Relaxed structures: P4/mmm K2PdCl4(001) on P21/c TaON(100)

1 cell of K2PdCl4(001) on 2 of TaON(100), with [010] along [011]; the film is strained by +4.5% and +1.6% in the plane and −1.9% along its normal. The learned potential PET-MAD placed the film on the substrate, for up to three pairs of terminations. DFT then relaxed up to 6 Å on each side of the interface, with the rest of the substrate held and the rest of the film rigid, and the same atoms of each slab alone.

The interface (20 Cl, 10 K, 32 N, 32 O, 5 Pd and 32 Ta atoms), relaxed in r2SCAN+rVV10:
131
Lattice="5.0313 5.1739 0 -5.0313 5.1739 0 0 0 53.76" pbc="T T F"
O 1.349 2.797 7.085
O -3.862 5.383 7.086
O 1.169 5.383 7.086
O 1.348 7.971 7.085
Ta 0.358 3.987 8.231
Ta -2.874 6.575 8.227
Ta 2.157 6.575 8.227
Ta 0.358 9.161 8.231
N -1.252 2.757 8.821
N -1.264 5.346 8.818
N 3.767 5.346 8.818
N -1.252 7.931 8.821
N 1.22 2.645 9.573
N -3.737 5.233 9.572
N 1.295 5.233 9.572
N 1.22 7.819 9.573
Ta -0.277 1.399 10.187
Ta -2.238 3.986 10.185
Ta 2.793 3.986 10.185
Ta -0.277 6.573 10.187
O -1.636 2.288 11.313
O -0.88 4.875 11.312
O 4.152 4.875 11.312
O -1.636 7.462 11.313
O 0.858 1.373 11.966
O -3.372 3.96 11.964
O 1.659 3.96 11.964
O 0.857 6.547 11.966
Ta 0.225 4.829 13.07
Ta -2.74 7.416 13.07
Ta 2.291 7.416 13.07
Ta 0.225 10.003 13.07
N -1.226 3.582 13.801
N -1.29 6.169 13.801
N 3.742 6.169 13.801
N -1.226 8.756 13.801
N 1.226 3.473 14.36
N -3.742 6.06 14.36
N 1.29 6.06 14.36
N 1.226 8.647 14.36
Ta -0.225 2.226 15.091
Ta -2.291 4.813 15.091
Ta 2.74 4.813 15.091
Ta -0.225 7.4 15.091
O -1.652 3.083 16.216
O -0.864 5.67 16.216
O 4.168 5.67 16.216
O -1.652 8.257 16.216
O 0.864 2.208 16.834
O -3.379 4.795 16.834
O 1.652 4.795 16.834
O 0.864 7.382 16.834
Ta 0.225 0.478 17.958
Ta -2.74 3.065 17.958
Ta 2.291 3.065 17.958
Ta 0.225 5.652 17.958
N -1.29 1.818 18.689
N -1.226 4.405 18.689
N 3.805 4.405 18.689
N -1.29 6.992 18.689
N 1.29 1.709 19.248
N -3.805 4.296 19.248
N 1.226 4.296 19.248
N 1.29 6.883 19.248
Ta -0.225 3.049 19.979
Ta -2.291 5.636 19.979
Ta 2.74 5.636 19.979
Ta -0.225 8.223 19.979
O -0.851 1.321 21.088
O -1.66 3.909 21.092
O 3.37 3.907 21.091
O -0.856 6.495 21.094
O 0.881 3.02 21.733
O -3.39 5.606 21.735
O 1.641 5.61 21.737
O 0.873 8.197 21.738
Ta 0.272 1.307 22.85
Ta -2.781 3.893 22.856
Ta 2.252 3.893 22.857
Ta 0.264 6.48 22.858
N -1.281 2.651 23.453
N -1.233 5.238 23.477
N 3.813 5.235 23.456
N -1.289 7.824 23.479
N 1.281 2.551 24.225
N -3.79 5.14 24.231
N 1.235 5.138 24.223
N 1.285 7.723 24.226
Ta -0.352 3.91 24.813
Ta -2.157 6.515 24.824
Ta 2.88 6.519 24.802
Ta -0.357 9.123 24.823
O -1.14 2.474 25.939
O 3.611 5.053 25.935
O -1.105 7.648 25.949
O -1.337 5.076 25.961
K 0.23 6.357 27.798
Cl 0.48 3.766 29.208
Cl 2.811 6.113 29.25
Cl 0.089 8.979 29.233
Pd 2.796 3.793 29.263
Cl -2.278 6.648 29.287
K 0.264 1.206 31.119
K 0.286 6.375 31.288
Cl 0.473 3.816 33.183
Pd 2.795 3.789 33.179
Cl 2.823 6.115 33.179
Cl -2.264 6.638 33.179
Cl 0.086 8.931 33.181
K 0.279 1.2 35.148
K 0.28 6.376 35.147
Cl 0.473 3.816 37.117
Pd 2.795 3.789 37.113
Cl 2.823 6.115 37.114
Cl -2.264 6.638 37.113
Cl 0.086 8.931 37.115
K 0.279 1.2 39.082
K 0.28 6.376 39.081
Pd 2.795 3.789 41.047
Cl 2.823 6.115 41.048
Cl -2.264 6.638 41.047
Cl 0.086 8.931 41.049
Cl 0.473 3.816 41.051
K 0.276 1.204 42.95
K 0.278 6.375 43.106
Pd 2.793 3.789 44.943
Cl 0.469 3.762 44.994
Cl 2.784 6.108 45.009
Cl -2.236 6.641 44.986
Cl 0.085 8.984 44.992
K 0.285 1.2 46.637

The strained slab of P4/mmm K2PdCl4(001) alone (20 Cl, 10 K and 5 Pd atoms), relaxed in r2SCAN+rVV10:
35
Lattice="5.0313 5.1739 0 -5.0313 5.1739 0 0 0 33.6" pbc="T T F"
K 0.301 6.357 7.309
Cl 0.501 3.797 8.927
Cl 2.833 6.088 8.911
Cl -2.223 6.624 8.92
Cl 0.109 8.917 8.929
Pd 2.821 3.769 8.957
K 0.303 1.184 10.798
K 0.306 6.357 10.968
Cl 0.5 3.798 12.866
Pd 2.821 3.771 12.861
Cl 2.849 6.096 12.862
Cl -2.238 6.62 12.861
Cl 0.113 8.912 12.864
K 0.306 1.181 14.831
K 0.306 6.357 14.83
Cl 0.5 3.798 16.8
Pd 2.821 3.771 16.796
Cl 2.849 6.096 16.796
Cl -2.238 6.62 16.796
Cl 0.113 8.912 16.798
K 0.306 1.181 18.765
K 0.306 6.357 18.764
Cl 0.5 3.798 20.734
Pd 2.821 3.771 20.73
Cl 2.849 6.096 20.73
Cl -2.238 6.62 20.73
Cl 0.113 8.912 20.732
K 0.303 1.185 22.633
K 0.305 6.357 22.789
Pd 2.819 3.77 24.626
Cl 0.496 3.744 24.677
Cl 2.81 6.09 24.691
Cl -2.209 6.623 24.669
Cl 0.111 8.966 24.675
K 0.312 1.181 26.32
